Relaxed surfaces of NiWO4 (P2/c)

Miller indices refer to the conventional cell with roughly a = 4.6 Å, b = 5.7 Å, c = 4.9 Å, beta = 90.0°. A slab's termination, or an adsorbate's site, needn't be the most stable one. Unless it was free, the lattice is the bulk crystal's, which may come from another functional.

A (010) slab (8 Ni, 32 O and 8 W atoms), relaxed in r2SCAN:
48
Lattice="4.9026 0 0 -0.0255 9.1662 0 0 0 24.6814" pbc="T T F"
O 4.56 1.165 7.373
O 2.781 3.418 7.373
O 4.547 5.748 7.373
O 2.769 8.001 7.373
Ni 1.226 0 7.76
Ni 1.213 4.583 7.76
W 3.671 2.291 8.433
W 3.658 6.875 8.433
O 2.134 1.253 8.909
O 0.304 3.33 8.908
O 2.121 5.837 8.908
O 0.292 7.913 8.909
O 4.571 1.289 10.119
O 2.77 3.294 10.119
O 4.558 5.872 10.119
O 2.757 7.877 10.119
W 1.219 2.292 10.548
W 1.207 6.875 10.548
Ni 3.677 0 11.441
Ni 3.664 4.583 11.442
O 1.981 1.103 11.664
O 0.458 3.481 11.664
O 1.968 5.686 11.664
O 0.445 8.063 11.664
O 4.432 1.103 13.018
O 2.909 3.481 13.018
O 4.419 5.686 13.018
O 2.896 8.063 13.018
Ni 1.226 0 13.24
Ni 1.213 4.583 13.24
W 3.671 2.292 14.133
W 3.658 6.875 14.133
O 2.12 1.289 14.562
O 0.319 3.294 14.562
O 2.107 5.872 14.562
O 0.306 7.877 14.562
O 4.585 1.253 15.773
O 2.756 3.33 15.773
O 4.573 5.837 15.773
O 2.743 7.913 15.773
W 1.219 2.291 16.249
W 1.207 6.875 16.249
Ni 3.677 0 16.922
Ni 3.664 4.583 16.922
O 2.108 1.165 17.308
O 0.33 3.418 17.308
O 2.096 5.748 17.308
O 0.317 8.001 17.308

A (110) slab (12 Ni, 48 O and 12 W atoms), relaxed in r2SCAN:
72
Lattice="4.9026 0 0 -0.0255 14.5673 0 0 0 26.4028" pbc="T T F"
O 3.005 5.438 7.268
O 2.992 12.722 7.268
O 0.297 6.667 8.483
O 0.284 13.951 8.483
W 3.685 5.695 8.795
W 3.672 12.979 8.795
O 4.417 3.995 9.149
O 4.404 11.278 9.149
O 2.852 0.326 9.186
O 2.839 7.61 9.186
Ni 3.738 2.065 9.321
Ni 3.725 9.349 9.321
O 0.608 1.658 9.969
O 2.084 5.39 9.962
O 0.596 8.942 9.969
O 2.071 12.674 9.962
Ni 1.162 3.625 10.25
W 1.218 7.196 10.255
Ni 1.149 10.909 10.25
W 1.205 14.479 10.255
O 2.899 2.768 10.941
O 4.607 6.381 10.909
O 2.886 10.051 10.941
O 4.594 13.665 10.909
O 2.012 0.151 11.886
O 1.999 7.435 11.886
O 0.34 3.8 12.049
O 0.327 11.083 12.049
W 3.665 2.83 12.59
W 3.652 10.114 12.59
O 4.442 1.23 12.748
Ni 3.657 6.608 12.664
O 4.429 8.513 12.748
Ni 3.645 13.892 12.664
O 2.77 4.77 12.797
O 2.758 12.054 12.797
O 2.119 2.514 13.606
O 2.107 9.798 13.606
Ni 1.232 0.675 13.739
O 0.448 6.054 13.655
Ni 1.22 7.959 13.739
O 0.435 13.338 13.655
W 1.225 4.454 13.813
W 1.212 11.737 13.813
O 4.55 3.484 14.353
O 4.537 10.768 14.354
O 2.878 7.132 14.517
O 2.865 14.416 14.517
O 0.283 0.903 15.494
O 1.991 4.516 15.462
O 0.27 8.186 15.494
O 1.978 11.8 15.462
W 3.672 0.088 16.148
W 3.659 7.372 16.148
Ni 3.728 3.658 16.153
Ni 3.715 10.942 16.153
O 2.806 1.893 16.441
O 4.281 5.626 16.434
O 2.793 9.177 16.441
O 4.269 12.909 16.434
Ni 1.152 5.218 17.082
Ni 1.139 12.502 17.082
O 2.038 6.957 17.217
O 2.025 14.241 17.217
O 0.473 3.289 17.254
O 0.46 10.573 17.254
W 1.205 1.588 17.607
W 1.192 8.872 17.607
O 4.593 0.616 17.92
O 4.58 7.9 17.92
O 1.885 1.845 19.135
O 1.872 9.129 19.135

A (11-1) slab (16 Ni, 64 O and 16 W atoms), relaxed in r2SCAN:
96
Lattice="7.4888 0 0 1.0532 11.8001 0 0 0 25.672" pbc="T T F"
O 4.674 0.039 7.515
O 3.439 2.261 7.467
O 1.457 5.94 7.514
O 7.71 8.161 7.467
O 0.783 2.915 7.722
O 5.054 8.815 7.723
Ni 7.328 4.567 8.222
Ni 4.11 10.467 8.222
O 1.77 0.228 8.292
O 5.646 3.33 8.276
O 6.041 6.128 8.292
O 2.428 9.23 8.276
W 5.131 1.48 8.453
W 1.913 7.38 8.453
W 2.037 2.04 8.568
W 6.308 7.94 8.568
Ni 4.459 4.899 8.839
Ni 1.241 10.8 8.839
O 6.684 0.78 9.128
O 3.466 6.681 9.128
O 2.812 3.847 9.412
O 7.083 9.747 9.412
O 3.992 1.39 9.825
O 0.774 7.29 9.825
O 7.754 4.522 10.215
O 4.536 10.422 10.215
O 1.415 2.111 10.419
O 5.687 8.011 10.419
O 5.124 5.116 10.7
O 1.906 11.017 10.7
Ni 7.367 0.962 11.081
Ni 4.15 6.862 11.081
W 2.099 3.924 11.175
W 6.37 9.824 11.175
O 6.098 2.538 11.302
O 2.88 8.438 11.301
O 2.467 5.674 11.455
O 6.738 11.574 11.455
W 6.463 4.281 11.587
W 3.245 10.181 11.586
Ni 4.434 1.359 11.744
Ni 1.216 7.259 11.744
O 3.448 3.116 12.052
O 7.719 9.017 12.052
O 2.84 0.258 12.337
O 7.111 6.158 12.337
O 0.769 3.739 12.529
O 5.04 9.639 12.529
O 0.301 0.929 13.143
O 4.572 6.829 13.143
O 5.719 4.409 13.335
O 2.501 10.31 13.335
O 5.111 1.551 13.62
O 1.893 7.451 13.62
Ni 4.124 3.309 13.928
Ni 0.907 9.209 13.928
W 2.096 0.387 14.085
W 6.367 6.287 14.085
O 2.874 4.894 14.217
O 7.145 10.794 14.217
O 2.461 2.13 14.37
O 6.732 8.03 14.371
W 6.459 0.744 14.497
W 3.241 6.644 14.497
Ni 1.191 3.706 14.591
Ni 5.462 9.606 14.591
O 7.706 5.451 14.972
O 4.488 11.351 14.972
O 7.143 2.557 15.253
O 3.925 8.457 15.253
O 0.805 0.146 15.457
O 5.075 6.046 15.457
O 4.567 3.278 15.847
O 1.349 9.178 15.847
O 5.747 0.821 16.26
O 2.529 6.721 16.26
O 1.875 3.887 16.544
O 6.146 9.787 16.544
Ni 0.882 5.668 16.833
Ni 5.153 11.568 16.833
W 6.522 2.627 17.104
W 3.303 8.528 17.104
W 3.428 3.188 17.219
W 7.698 9.088 17.219
Ni 1.231 0.101 17.45
O 2.913 1.338 17.396
O 6.789 4.44 17.38
Ni 5.502 6.001 17.45
O 7.184 7.238 17.396
O 3.571 10.34 17.38
O 0.287 1.753 17.95
O 4.558 7.653 17.949
O 5.12 2.407 18.205
O 3.885 4.629 18.157
O 1.902 8.307 18.205
O 8.155 10.528 18.158

A (120) slab (12 Ni, 48 O and 12 W atoms), relaxed in r2SCAN:
72
Lattice="4.9026 0 0 -0.0255 10.7734 0 0 0 31.6706" pbc="T T F"
O 3.116 7.208 7.229
O 4.626 5.381 8.628
W 3.777 6.965 8.771
O 0.36 8.08 8.852
Ni 1.229 4.625 9.492
O 2.762 3.369 9.775
O 2.175 6.299 9.775
O 2.875 8.641 9.791
Ni 3.762 10.155 10.49
W 1.261 7.876 10.629
O 4.37 1.28 10.854
O 4.658 6.882 10.989
O 0.626 9.609 11.031
O 0.301 3.951 11.102
W 3.629 2.914 11.237
Ni 1.206 0.485 11.926
O 2.091 2.224 12.188
O 2.766 4.59 12.185
O 2.039 7.496 12.258
O 2.929 10.263 12.261
Ni 3.681 6.403 12.642
W 1.21 3.927 13.075
O 4.557 2.863 13.225
O 0.47 5.539 13.388
O 4.445 8.186 13.46
O 0.34 0.084 13.646
W 3.654 9.739 13.849
Ni 1.242 7.316 14.118
O 2.923 6.284 14.565
O 2.773 0.734 14.665
O 1.973 3.527 14.656
O 2.09 9.115 14.674
Ni 3.675 2.508 15.061
W 1.221 0.105 15.534
O 4.525 9.786 15.726
O 4.447 4.256 15.8
O 0.455 1.694 15.871
O 0.352 6.936 15.945
W 3.681 5.844 16.136
Ni 1.227 3.441 16.61
O 2.929 2.422 17.015
O 2.129 5.216 17.005
O 2.787 7.608 16.997
O 1.954 10.438 17.105
Ni 3.635 9.406 17.553
W 1.223 6.984 17.822
O 4.563 5.865 18.025
O 0.432 8.537 18.211
O 4.433 0.41 18.283
O 0.345 3.086 18.446
W 3.692 2.022 18.595
Ni 1.196 10.32 19.029
O 1.948 6.46 19.41
O 2.838 9.226 19.413
O 2.137 1.359 19.485
O 2.812 3.725 19.482
Ni 3.697 5.464 19.745
W 1.273 3.035 20.433
O 4.602 1.998 20.569
O 4.251 7.114 20.64
O 0.219 9.84 20.682
O 0.533 4.67 20.817
W 3.616 8.846 21.042
Ni 1.115 6.568 21.181
O 2.141 2.58 21.895
O 2.002 8.082 21.88
O 2.703 10.424 21.896
Ni 3.673 1.324 22.178
O 4.517 8.643 22.818
W 1.1 9.758 22.9
O 0.277 0.568 23.043
O 1.761 9.515 24.442
